Relaxed point defects in Be3N2 (Ia-3)

Each is one defect in a periodic cell, named by the atoms that it adds and removes. Nearby atoms may have rearranged, and its site needn't be the most stable one. Unless it was free, the lattice is the bulk crystal's, which may come from another functional.

One N vacancy (Be96N63, charge +3), loosely relaxed in r2SCAN:
159
Lattice="-8.114 -8.114 0 -8.114 0 -8.114 0 -8.114 -8.114" pbc="T T T"
Be -11.354 -11.087 -15.162
Be -9.451 -9.346 -15.151
Be -13.216 -13.008 -15.115
N -10.313 -12.178 -14.202
N -9.964 -8.075 -14.236
N -12.162 -10.136 -14.032
N -8.119 -6.089 -14.039
Be -13.226 -11.329 -13.284
Be -11.132 -8.968 -13.25
Be -7.054 -7.267 -13.269
Be -13.007 -15.111 -13.218
Be -11.332 -13.278 -13.228
Be -8.922 -9.211 -13.139
Be -15.11 -13.215 -13.014
Be -11.059 -11.118 -13.006
Be -9.2 -7.053 -12.937
N -10.136 -14.029 -12.163
N -12.167 -12.167 -12.168
N -14.201 -10.312 -12.18
N -10.135 -9.958 -12.175
N -8.111 -8.107 -12.162
N -6.09 -6.254 -12.179
Be -11.087 -15.159 -11.359
Be -13.279 -13.226 -11.336
Be -9.216 -11.101 -11.319
Be -6.996 -9.165 -11.311
Be -11.061 -7.052 -11.319
Be -8.968 -13.247 -11.132
Be -11.12 -13.009 -11.057
Be -15.16 -11.356 -11.093
Be -7.052 -11.317 -11.065
Be -13.006 -11.059 -11.121
Be -11.322 -9.213 -11.103
Be -5.123 -7.269 -11.061
Be -7.262 -6.998 -11.104
Be -8.956 -5.165 -11.106
Be -9.165 -8.948 -11.029
N -12.178 -14.199 -10.315
N -8.111 -10.135 -10.313
N -14.03 -12.16 -10.138
N -9.958 -12.17 -10.138
N -10.311 -8.11 -10.137
N -6.255 -8.112 -10.145
N -2.193 -8.107 -10.14
N -9.972 -4.047 -10.139
N -8.075 -14.234 -9.963
N -12.171 -10.135 -9.961
N -4.049 -10.136 -9.974
N -8.115 -6.083 -9.974
Be -9.347 -15.146 -9.454
Be -15.147 -9.45 -9.349
Be -7.054 -12.931 -9.203
Be -11.101 -11.321 -9.215
Be -8.948 -11.026 -9.167
Be -7.27 -9.214 -9.167
Be -5.125 -8.961 -9.226
Be -13.139 -8.92 -9.209
Be -9.164 -7.266 -9.22
Be -11.311 -6.994 -9.168
Be -3.293 -7.025 -9.175
Be -4.913 -5.166 -9.176
Be -7.062 -4.915 -9.235
Be -8.96 -2.957 -9.174
Be -13.247 -11.13 -8.972
Be -5.166 -11.103 -8.959
Be -11.024 -9.164 -8.954
Be -2.957 -9.171 -8.965
Be -7.012 -7.061 -8.957
Be -9.228 -5.123 -8.964
Be -9.211 -13.139 -8.923
N -1.993 -6.263 -8.151
N -6.088 -14.035 -8.122
N -12.17 -12.169 -8.116
N -8.108 -12.16 -8.113
N -10.136 -10.31 -8.111
N -14.234 -9.961 -8.078
N -6.084 -9.971 -8.116
N -12.161 -8.11 -8.109
N -8.113 -8.113 -8.115
N -4.066 -8.115 -8.121
N -10.143 -6.254 -8.115
N -6.091 -5.915 -8.119
N -8.12 -4.065 -8.117
N -10.14 -2.191 -8.109
Be -6.999 -11.102 -7.267
Be -9.215 -9.164 -7.274
Be -13.271 -7.054 -7.265
Be -5.203 -7.061 -7.276
Be -11.061 -5.122 -7.271
Be -2.982 -5.094 -7.258
Be -7.016 -3.086 -7.308
Be -7.267 -13.268 -7.056
Be -11.313 -11.059 -7.054
Be -12.932 -9.2 -7.055
Be -4.916 -9.231 -7.062
Be -8.957 -7.01 -7.064
Be -7.279 -5.2 -7.064
Be -9.165 -11.31 -6.995
Be -7.063 -8.959 -7.01
Be -11.102 -7.265 -7.004
Be -3.088 -7.306 -7.02
Be -5.126 -4.905 -7.016
Be -9.173 -3.293 -7.027
Be -1.081 -6.777 -6.881
Be -6.88 -1.079 -6.775
N -8.112 -10.142 -6.257
N -12.178 -6.089 -6.256
N -4.056 -6.089 -6.27
N -8.151 -1.991 -6.267
N -6.255 -12.177 -6.091
N -14.034 -8.118 -6.09
N -9.972 -8.113 -6.085
N -5.916 -8.115 -6.093
N -6.269 -4.055 -6.093
N -2.196 -4.065 -6.092
N -8.116 -6.09 -5.918
N -4.048 -2.026 -5.916
Be -11.104 -8.956 -5.17
Be -7.062 -7.278 -5.202
Be -9.175 -4.908 -5.165
Be -5.107 -3.217 -5.173
Be -7.271 -11.059 -5.125
Be -8.965 -9.227 -5.126
Be -4.905 -7.012 -5.127
Be -3.22 -5.167 -5.109
Be -1.067 -4.87 -5.137
Be -7.259 -2.979 -5.097
Be -5.167 -9.174 -4.911
Be -9.231 -7.06 -4.918
Be -7.011 -5.124 -4.912
Be -2.948 -2.999 -4.894
Be -5.138 -1.066 -4.871
N -8.113 -12.169 -4.058
N -10.137 -9.971 -4.052
N -12.17 -8.112 -4.058
N -8.116 -8.118 -4.068
N -4.057 -8.113 -4.058
N -6.092 -6.267 -4.056
N -8.113 -4.056 -4.058
N -4.06 -4.059 -4.062
N -6.091 -2.196 -4.067
N -2.026 -5.913 -4.05
Be -7.027 -9.172 -3.293
Be -5.167 -5.107 -3.224
Be -1.118 -3.011 -3.217
Be -7.304 -7.015 -3.091
Be -9.173 -8.958 -2.961
Be -5.096 -7.258 -2.98
Be -4.895 -2.947 -3.002
Be -3.22 -1.114 -3.013
Be -3.001 -4.897 -2.946
N -8.109 -10.136 -2.192
N -4.065 -6.09 -2.198
N -6.264 -8.15 -1.993
N -5.914 -4.047 -2.029
Be -6.776 -6.88 -1.079
Be -4.873 -5.138 -1.067
Be -3.011 -3.218 -1.115
N -4.057 -4.056 -0.001

One interstitial Be atom (Be97N64, charge +2), relaxed in r2SCAN:
161
Lattice="-8.114 -8.114 0 -8.114 0 -8.114 0 -8.114 -8.114" pbc="T T T"
N -16.157 -16.157 -16.159
Be -9.234 -9.186 -15.352
Be -15.165 -15.163 -15.167
Be -11.324 -11.057 -15.168
Be -13.202 -12.988 -15.093
N -10.312 -12.173 -14.204
N -9.99 -8.106 -14.203
N -8.051 -6.143 -14.106
N -12.172 -10.141 -14.032
Be -13.226 -11.308 -13.276
Be -11.128 -8.964 -13.279
Be -12.988 -15.088 -13.204
Be -11.312 -13.269 -13.229
Be -8.962 -9.244 -13.21
Be -7.044 -7.289 -13.112
Be -15.088 -13.2 -12.995
Be -11.064 -11.114 -13.013
Be -9.244 -7.094 -12.992
N -12.186 -16.223 -12.184
N -10.142 -14.028 -12.174
N -12.174 -12.173 -12.177
N -14.202 -10.311 -12.176
N -10.14 -9.971 -12.175
N -8.121 -8.114 -12.156
N -6.09 -6.255 -12.163
Be -11.059 -15.164 -11.329
Be -13.27 -13.225 -11.316
Be -9.223 -11.117 -11.328
Be -7.006 -9.181 -11.303
Be -11.062 -7.06 -11.337
Be -8.964 -13.274 -11.13
Be -11.116 -13.014 -11.063
Be -15.165 -11.326 -11.064
Be -7.06 -11.333 -11.067
Be -13.012 -11.063 -11.118
Be -11.33 -9.22 -11.12
Be -9.173 -8.964 -11.051
Be -7.27 -7.006 -11.059
Be -8.955 -5.168 -11.112
Be -5.109 -7.27 -11.042
N -12.173 -14.2 -10.315
N -8.112 -10.142 -10.311
N -14.029 -12.17 -10.144
N -9.972 -12.169 -10.143
N -10.308 -8.111 -10.146
N -6.258 -8.112 -10.139
N -2.191 -8.11 -10.137
N -9.969 -4.055 -10.147
N -8.107 -14.198 -9.991
N -12.171 -10.139 -9.975
N -4.056 -10.144 -9.972
N -8.116 -6.082 -9.967
Be -9.188 -15.343 -9.241
Be -7.095 -12.986 -9.247
Be -11.118 -11.328 -9.223
Be -8.963 -11.046 -9.175
Be -15.346 -9.234 -9.191
Be -7.272 -9.217 -9.165
Be -13.207 -8.958 -9.244
Be -5.117 -8.955 -9.216
Be -9.163 -7.269 -9.224
Be -11.302 -7.004 -9.185
Be -3.231 -7.007 -9.172
Be -4.904 -5.168 -9.168
Be -7.057 -4.905 -9.227
Be -8.953 -2.951 -9.173
Be -9.245 -13.205 -8.961
Be -13.274 -11.126 -8.968
Be -5.168 -11.109 -8.958
Be -11.045 -9.17 -8.97
Be -2.95 -9.168 -8.959
Be -9.216 -5.116 -8.958
Be -7.005 -7.057 -8.939
N -6.144 -14.102 -8.053
N -8.116 -12.152 -8.123
N -10.144 -10.307 -8.113
N -14.2 -9.988 -8.109
N -6.083 -9.964 -8.118
N -12.153 -8.12 -8.117
N -8.112 -8.11 -8.114
N -4.065 -8.113 -8.118
N -10.137 -6.256 -8.116
N -2.046 -6.248 -8.126
N -6.088 -5.915 -8.116
N -12.182 -4.07 -8.113
N -8.115 -4.063 -8.117
N -4.06 -4.054 -8.115
N -10.135 -2.191 -8.113
Be -7.007 -11.055 -7.275
Be -9.219 -9.162 -7.277
Be -5.185 -7.058 -7.273
Be -13.111 -7.046 -7.288
Be -11.042 -5.108 -7.273
Be -2.969 -5.108 -7.271
Be -7.001 -3.067 -7.288
Be -11.331 -11.06 -7.064
Be -12.987 -9.243 -7.097
Be -4.906 -9.222 -7.059
Be -8.939 -7.004 -7.061
Be -7.275 -5.181 -7.061
Be -7.293 -13.109 -7.045
Be -9.182 -11.3 -7.006
Be -7.059 -8.94 -7.005
Be -11.055 -7.273 -7.013
Be -3.068 -7.285 -7.006
Be -1.014 -6.994 -7.045
Be -5.12 -4.904 -7.011
Be -9.17 -3.228 -7.009
Be -7.041 -1.014 -6.995
N -8.113 -10.136 -6.26
N -12.161 -6.088 -6.258
N -4.064 -6.084 -6.259
N -8.122 -2.045 -6.253
N -6.256 -12.161 -6.092
N -9.965 -8.114 -6.085
N -5.916 -8.111 -6.09
N -14.103 -8.049 -6.145
N -6.257 -4.063 -6.088
N -2.197 -4.056 -6.091
N -8.112 -6.087 -5.919
N -4.075 -2.011 -5.922
Be -11.11 -8.954 -5.172
Be -7.058 -7.273 -5.184
Be -9.166 -4.899 -5.168
Be -5.116 -3.22 -5.172
Be -7.272 -11.04 -5.112
Be -8.959 -9.216 -5.119
Be -4.904 -7.007 -5.122
Be -3.224 -5.166 -5.119
Be -1.077 -4.873 -5.145
Be -7.27 -2.967 -5.111
Be -5.169 -9.164 -4.903
Be -9.223 -7.055 -4.91
Be -7.005 -5.118 -4.911
Be -2.95 -2.998 -4.893
Be -5.145 -1.076 -4.876
N -8.11 -12.18 -4.073
N -10.144 -9.969 -4.06
N -8.115 -8.114 -4.067
N -4.056 -8.111 -4.061
N -6.086 -6.256 -4.065
N -2.012 -5.918 -4.076
N -8.112 -4.058 -4.058
N -4.057 -4.056 -4.059
N -6.088 -2.196 -4.06
Be -7.009 -9.168 -3.232
Be -5.167 -5.117 -3.228
Be -1.112 -2.997 -3.21
Be -7.284 -6.999 -3.071
Be -9.17 -8.952 -2.955
Be -5.109 -7.268 -2.969
Be -4.893 -2.949 -3.002
Be -3.213 -1.109 -3
Be -2.999 -4.894 -2.949
N -8.111 -10.133 -2.193
N -4.057 -6.087 -2.2
N -6.25 -8.122 -2.048
N -5.919 -4.074 -2.015
Be -4.879 -5.147 -1.077
Be -2.998 -3.211 -1.112
Be -6.996 -7.041 -1.015
